Relaxed point defects in Ta6S (C2/c)

Each is one defect in a periodic cell, named by the atoms that it adds and removes. Nearby atoms may have rearranged, and its site needn't be the most stable one. Unless it was free, the lattice is the bulk crystal's, which may come from another functional.

One interstitial He atom (HeS4Ta24), relaxed in r2SCAN with the lattice free:
29
Lattice="-6.9419 -5.3331 13.1216 -6.9372 0.0015 13.1248 6.8101 13.3272 -26.2442" pbc="T T T"
Ta 2.617 9.622 -15.453
Ta 1.863 8.796 -12.438
Ta 0.142 11.413 -11.763
Ta -0.824 8.762 -10.647
Ta -0.82 6.251 -8.874
S -1.747 10.176 -7.047
Ta -1.631 7.082 -5.876
Ta -3.355 9.734 -5.252
Ta -0.22 4.484 -5.138
Ta -4.286 7.138 -4.219
Ta -1.767 3.089 -3.25
Ta -1.84 5.754 -3.201
Ta -3.368 7.112 -1.294
Ta -2.107 4.342 -0.617
S -5.223 5.72 -0.492
S -1.875 2.239 0.69
Ta -3.687 0.744 1.437
Ta -5.219 2.125 3.342
Ta -5.299 4.796 3.398
Ta -2.781 0.751 4.394
Ta -6.845 3.411 5.291
Ta -3.716 -1.841 5.41
Ta -5.419 0.809 6.031
S -5.319 -2.279 7.208
Ta -6.241 1.639 9.027
Ta -6.228 -0.849 10.883
Ta -7.182 -3.527 11.896
He -7.825 0.22 13.268
Ta -9.713 -1.72 15.629
